Relaxed crystal structures

Cu2HgSnTe2S2 (C2), relaxed in HSE06+D3:
{"group": "C2", "cell": {"a": 12.774, "b": 5.83, "c": 5.844, "beta": 116.07}, "sites": [["Cu", "4c", 0.2499, 0, 0.3048], ["Hg", "2a", 0, 0.4914, 0], ["Sn", "2b", 0, 0.0357, 0.5], ["Te", "4c", 0.1471, 0.7646, 0.8875], ["S", "4c", 0.1335, 0.2514, 0.3879]]}

Cu2HgSnSe2S2 (C2), relaxed in HSE06+D3:
{"group": "C2", "cell": {"a": 12.378, "b": 5.657, "c": 5.667, "beta": 116.81}, "sites": [["Cu", "4c", 0.2501, 0, 0.2782], ["Hg", "2a", 0, 0.4968, 0], ["Sn", "2b", 0, 0.0112, 0.5], ["Se", "4c", 0.1428, 0.7621, 0.8833], ["S", "4c", 0.1354, 0.2444, 0.3939]]}

BaSn3S4 (Pm), relaxed in HSE06+D3:
{"group": "Pm", "cell": {"a": 4.364, "b": 4.047, "c": 11.332, "beta": 91.23}, "sites": [["Ba", "1a", 0, 0, 0], ["Sn", "1a", 0.2404, 0, 0.5084], ["Sn", "1b", 0.5471, 0.5, 0.7163], ["Sn", "1b", 0.7543, 0.5, 0.2425], ["S", "1a", 0.3779, 0, 0.2508], ["S", "1a", 0.9328, 0, 0.7235], ["S", "1b", 0.4957, 0.5, 0.9378], ["S", "1b", 0.8636, 0.5, 0.4586]]}

BaSn3S4 (P21/m), relaxed in HSE06+D3:
{"group": "P2_1/m", "cell": {"a": 8.326, "b": 4.12, "c": 11.402, "beta": 88.47}, "sites": [["Ba", "2e", 0.2454, 0.25, 0.095], ["Sn", "2e", 0.7386, 0.25, 0.1484], ["Sn", "2e", 0.0403, 0.25, 0.6182], ["Sn", "2e", 0.5598, 0.25, 0.6132], ["S", "2e", 0.2414, 0.25, 0.3628], ["S", "2e", 0.7488, 0.25, 0.3632], ["S", "2e", 0.0252, 0.25, 0.8473], ["S", "2e", 0.4894, 0.25, 0.8406]]}

SrSn3S4 (P21/m), no spin, relaxed in HSE06+D3:
{"group": "P2_1/m", "cell": {"a": 8.176, "b": 4.071, "c": 11.213, "beta": 89.31}, "sites": [["Sr", "2e", 0.2375, 0.25, 0.0995], ["Sn", "2e", 0.7323, 0.25, 0.1393], ["Sn", "2e", 0.0351, 0.25, 0.6225], ["Sn", "2e", 0.5547, 0.25, 0.6166], ["S", "2e", 0.2395, 0.25, 0.3583], ["S", "2e", 0.7452, 0.25, 0.358], ["S", "2e", 0.0191, 0.25, 0.8551], ["S", "2e", 0.5018, 0.25, 0.849]]}

CuScSnS3 (Cmc21), relaxed in HSE06+D3:
{"group": "Cmc2_1", "cell": {"a": 3.747, "b": 12.576, "c": 9.597}, "sites": [["Cu", "4a", 0, 0.0393, 0], ["Sc", "4a", 0, 0.5015, 0.2543], ["Sn", "4a", 0, 0.2374, 0.4499], ["S", "4a", 0, 0.1341, 0.2042], ["S", "4a", 0, 0.1397, 0.8033], ["S", "4a", 0, 0.4291, 0.0053]]}

Cu2HgSnSeS3 (Cm), relaxed in HSE06+D3:
{"group": "Cm", "cell": {"a": 7.93, "b": 7.905, "c": 6.73, "beta": 125.79}, "sites": [["Cu", "4b", 0, 0.2359, 0], ["Hg", "2a", 0.4923, 0, 0.4812], ["Sn", "2a", 0.987, 0, 0.4848], ["Se", "2a", 0.3768, 0, 0.7731], ["S", "2a", 0.8856, 0, 0.7585], ["S", "4b", 0.3539, 0.261, 0.2108]]}

CuGaSnS4 (I-4), relaxed in HSE06+D3:
{"group": "I-4", "cell": {"a": 5.334, "c": 10.315}, "sites": [["Cu", "2a", 0, 0, 0], ["Ga", "2c", 0, 0.5, 0.25], ["Sn", "2b", 0, 0, 0.5], ["S", "8g", 0.235, 0.2501, 0.8644]]}

CuInSnS3 (Cmc21), relaxed in HSE06+D3:
{"group": "Cmc2_1", "cell": {"a": 3.764, "b": 13.325, "c": 9.943}, "sites": [["Cu", "4a", 0, 0.155, 0], ["In", "4a", 0, 0.4841, 0.2482], ["Sn", "4a", 0, 0.1906, 0.4615], ["S", "4a", 0, 0.1184, 0.2132], ["S", "4a", 0, 0.1436, 0.7803], ["S", "4a", 0, 0.4429, -0.0074]]}

CuGaSnS4 (Imma), relaxed in HSE06+D3:
{"group": "Imma", "cell": {"a": 7.1, "b": 7.228, "c": 10.149}, "sites": [["Sn", "4a", 0, 0, 0], ["Ga", "4d", 0.25, 0.25, 0.75], ["Cu", "4e", 0, 0.25, 0.3638], ["S", "8h", 0, 0.981, 0.247], ["S", "8i", 0.249, 0.25, 0.9929]]}
